Relaxed surfaces of Tc (P63/mmc)

Miller indices refer to the conventional cell with roughly a = 2.7 Å, c = 4.4 Å. A slab's termination, or an adsorbate's site, needn't be the most stable one. Unless it was free, the lattice is the bulk crystal's, which may come from another functional.

A (0001) slab (Tc8), relaxed in r2SCAN:
8
Lattice="2.7363 0 0 -1.3681 2.3697 0 0 0 29.7712" pbc="T T F"
Tc 1.368 0.79 7.282
Tc 0 1.58 9.313
Tc 1.368 0.79 11.636
Tc 0 1.58 13.734
Tc 1.368 0.79 16.037
Tc 0 1.58 18.135
Tc 1.368 0.79 20.458
Tc 0 1.58 22.489

A (10-10) slab (Tc14), relaxed in r2SCAN:
14
Lattice="2.7363 0 0 0 4.3803 0 0 0 29.4481" pbc="T T F"
Tc 1.368 3.285 7.332
Tc 0 1.095 8.04
Tc 0 3.285 9.569
Tc 1.368 1.095 10.358
Tc 1.368 3.285 11.968
Tc 0 1.095 12.749
Tc 0 3.285 14.33
Tc 1.368 1.095 15.119
Tc 1.368 3.285 16.699
Tc 0 1.095 17.48
Tc 0 3.285 19.09
Tc 1.368 1.095 19.879
Tc 1.368 3.285 21.408
Tc 0 1.095 22.116

A (10-11) slab (Tc14), relaxed in r2SCAN:
14
Lattice="2.7363 0 0 1.3681 4.9802 0 0 0 27.2929" pbc="T T F"
Tc 2.736 2.12 7.304
Tc 1.368 4.489 7.591
Tc 1.368 1 9.319
Tc 2.736 3.269 9.563
Tc 1.368 4.889 11.405
Tc 1.368 2.179 11.707
Tc 2.736 3.762 13.511
Tc 2.736 1.031 13.782
Tc 1.368 2.613 15.586
Tc 2.736 4.884 15.888
Tc 2.736 1.524 17.73
Tc 1.368 3.792 17.974
Tc 1.368 0.303 19.702
Tc 2.736 2.673 19.989

A (20-21) slab (Tc28), relaxed in r2SCAN:
28
Lattice="2.7363 0 0 1.3681 9.0755 0 0 0 29.4993" pbc="T T F"
Tc 1.37 0.803 7.361
Tc 1.372 7.624 7.546
Tc 1.37 5.088 8.362
Tc 2.737 2.762 8.54
Tc 2.738 0.168 9.49
Tc 2.739 7.008 9.74
Tc 2.738 4.456 10.606
Tc 1.369 2.196 10.807
Tc 2.738 8.676 11.825
Tc 1.37 6.38 12.014
Tc 1.368 3.821 12.903
Tc 2.736 1.558 13.11
Tc 1.367 8.042 14.083
Tc 2.737 5.775 14.296
Tc 2.736 3.198 15.204
Tc 1.369 0.931 15.416
Tc 2.736 7.415 16.389
Tc 1.368 5.152 16.596
Tc 1.366 2.592 17.486
Tc 2.735 0.297 17.674
Tc 1.367 6.777 18.693
Tc 2.735 4.516 18.893
Tc 2.733 1.965 19.759
Tc 2.735 8.804 20.009
Tc 2.736 6.21 20.96
Tc 1.367 3.884 21.137
Tc 1.364 1.349 21.953
Tc 1.366 8.169 22.138

A (0001) slab (Tc4), relaxed in RPBE:
4
Lattice="2.764 0 0 -1.382 2.3937 0 0 0 21.073" pbc="T T F"
Tc 0 1.596 7.307
Tc 1.382 0.798 9.354
Tc 0 1.596 11.719
Tc 1.382 0.798 13.766

A (0001) slab with H added as an adsorbate (HTc16), relaxed in RPBE with the first 8 atoms held:
17
Lattice="5.528 0 0 -2.764 4.7873 0 0 0 21.073" pbc="T T F"
Tc 0 1.596 6.057
Tc 2.764 1.596 6.057
Tc -1.382 3.989 6.057
Tc 1.382 3.989 6.057
Tc 1.382 0.798 8.104
Tc 4.146 0.798 8.104
Tc 0 3.192 8.104
Tc 2.764 3.192 8.104
Tc 2.764 1.596 10.441
Tc 0 1.594 10.489
Tc -1.384 3.991 10.489
Tc 1.384 3.991 10.489
Tc 1.41 0.814 12.549
Tc 4.118 0.814 12.549
Tc 0 3.192 12.516
Tc 2.764 3.159 12.549
H 0 0 13.561

A (0001) slab with H added as an adsorbate (HTc16), relaxed in RPBE with the first 8 atoms held:
17
Lattice="5.528 0 0 -2.764 4.7873 0 0 0 21.073" pbc="T T F"
Tc 0 1.596 6.057
Tc 2.764 1.596 6.057
Tc -1.382 3.989 6.057
Tc 1.382 3.989 6.057
Tc 1.382 0.798 8.104
Tc 4.146 0.798 8.104
Tc 0 3.192 8.104
Tc 2.764 3.192 8.104
Tc 0 1.596 10.468
Tc 2.764 1.596 10.468
Tc -1.382 3.989 10.491
Tc 1.382 3.989 10.468
Tc 1.382 0.834 12.537
Tc 4.146 0.798 12.534
Tc 0.032 3.173 12.537
Tc 2.732 3.173 12.537
H -1.383 3.989 13.583

A (0001) slab with CO added as an adsorbate (COTc16), relaxed in RPBE with the first 8 atoms held:
18
Lattice="5.528 0 0 -2.764 4.7873 0 0 0 21.073" pbc="T T F"
Tc 0 1.596 6.057
Tc 2.764 1.596 6.057
Tc -1.382 3.989 6.057
Tc 1.382 3.989 6.057
Tc 1.382 0.798 8.104
Tc 4.146 0.798 8.104
Tc 0 3.192 8.104
Tc 2.764 3.192 8.104
Tc 2.764 1.589 10.431
Tc 0 1.604 10.468
Tc -1.398 3.983 10.479
Tc 1.398 3.983 10.479
Tc 1.402 0.825 12.508
Tc 4.126 0.825 12.508
Tc 0 3.194 12.489
Tc 2.764 3.212 12.62
C 2.764 4.041 14.41
O 2.764 4.472 15.5

A (0001) slab with CO added as an adsorbate (COTc16), relaxed in RPBE with the first 8 atoms held:
18
Lattice="5.528 0 0 -2.764 4.7873 0 0 0 21.073" pbc="T T F"
Tc 0 1.596 6.057
Tc 2.764 1.596 6.057
Tc -1.382 3.989 6.057
Tc 1.382 3.989 6.057
Tc 1.382 0.798 8.104
Tc 4.146 0.798 8.104
Tc 0 3.192 8.104
Tc 2.764 3.192 8.104
Tc 0.012 1.589 10.464
Tc 2.752 1.589 10.462
Tc -1.382 4.002 10.462
Tc 1.382 3.989 10.466
Tc 4.145 0.799 12.494
Tc -0.002 3.192 12.494
Tc 2.765 3.191 12.495
Tc 1.381 0.798 12.65
C 1.358 0.812 14.626
O 1.345 0.822 15.79
